Relaxed surfaces of TiCrMoO8 (P21/m)

Miller indices refer to the conventional cell with roughly a = 9.5 Å, b = 5.5 Å, c = 5.8 Å, beta = 90.6°. A slab's termination, or an adsorbate's site, needn't be the most stable one. Unless it was free, the lattice is the bulk crystal's, which may come from another functional.

A (001) slab (4 Cr, 4 Mo, 32 O and 4 Ti atoms), relaxed in r2SCAN+rVV10:
44
Lattice="5.5127 0 0 0 9.5501 0 0 0 27.1668" pbc="T T F"
O 4.135 4.228 7.364
O 1.378 9.103 7.596
Mo 4.135 3.949 9.017
Cr 1.378 8.752 9.112
O 0.061 2.97 9.437
O 2.695 2.97 9.437
O 0.013 7.849 9.465
O 2.743 7.849 9.465
O 4.135 5.528 9.892
O 1.378 0.597 10.007
Ti 1.378 2.413 10.734
Ti 4.135 7.285 10.68
O 1.378 4.189 11.5
O 4.135 9.091 11.468
O 2.783 1.862 11.946
O 5.486 1.862 11.946
O 2.798 6.727 11.967
O 5.471 6.727 11.967
Cr 4.135 0.96 12.323
Mo 1.378 5.74 12.402
O 4.135 4.329 13.085
O 1.378 9.1 13.299
O 4.135 0.69 13.868
O 1.378 5.461 14.082
Mo 4.135 4.05 14.765
Cr 1.378 8.83 14.844
O 0.042 3.063 15.2
O 2.715 3.063 15.2
O 0.026 7.928 15.221
O 2.73 7.928 15.221
O 1.378 0.699 15.699
O 4.135 5.601 15.667
Ti 4.135 7.377 16.433
Ti 1.378 2.505 16.487
O 4.135 9.193 17.16
O 1.378 4.262 17.275
O 2.77 1.941 17.702
O 5.499 1.941 17.702
O 2.818 6.819 17.73
O 5.451 6.819 17.73
Cr 4.135 1.038 18.054
Mo 1.378 5.841 18.149
O 4.135 0.687 19.571
O 1.378 5.562 19.803

A (001) slab (6 Cr, 6 Mo, 48 O and 6 Ti atoms), relaxed in r2SCAN+rVV10 with the first 26 atoms held:
66
Lattice="5.5127 0 0 0 9.5501 0 0 0 32.8934" pbc="T T F"
O 4.135 4.327 13.077
O 1.378 9.073 13.285
O 4.135 0.717 13.882
O 1.378 5.463 14.09
Mo 4.135 4.058 14.757
Cr 1.378 8.827 14.835
O 0.043 3.07 15.185
O 2.714 3.07 15.185
O 0.021 7.942 15.228
O 2.735 7.942 15.228
O 4.135 5.619 15.639
O 1.378 0.712 15.659
Ti 4.135 7.374 16.436
Ti 1.378 2.496 16.457
O 4.135 9.158 17.234
O 1.378 4.251 17.254
O 2.778 1.928 17.666
O 5.492 1.928 17.666
O 2.799 6.8 17.709
O 5.47 6.8 17.709
Cr 4.135 1.043 18.058
Mo 1.378 5.812 18.136
O 4.135 4.407 18.803
O 1.378 9.153 19.012
O 4.135 0.797 19.608
O 1.378 5.543 19.817
O 4.135 4.24 7.366
O 1.378 9.102 7.601
Mo 4.135 3.96 9.02
Cr 1.378 8.757 9.119
O 0.062 2.981 9.441
O 2.695 2.981 9.441
O 0.013 7.858 9.475
O 2.743 7.858 9.475
O 4.135 5.538 9.894
O 1.378 0.606 10.007
Ti 1.378 2.418 10.735
Ti 4.135 7.292 10.691
O 1.378 4.191 11.508
O 4.135 9.092 11.49
O 2.782 1.865 11.947
O 5.487 1.865 11.947
O 2.798 6.725 11.973
O 5.471 6.725 11.973
Cr 4.135 0.969 12.333
Mo 1.378 5.741 12.41
Mo 4.135 4.129 20.483
Cr 1.378 8.901 20.561
O 0.042 3.144 20.921
O 2.714 3.144 20.921
O 0.026 8.005 20.946
O 2.731 8.005 20.946
O 1.378 0.778 21.403
O 4.135 5.679 21.385
Ti 1.378 2.577 22.203
Ti 4.135 7.452 22.159
O 4.135 9.264 22.886
O 1.378 4.332 23
O 2.769 2.012 23.418
O 5.5 2.012 23.418
O 2.818 6.889 23.453
O 5.451 6.889 23.453
Cr 4.135 1.113 23.775
Mo 1.378 5.91 23.874
O 4.135 0.768 25.292
O 1.378 5.63 25.527
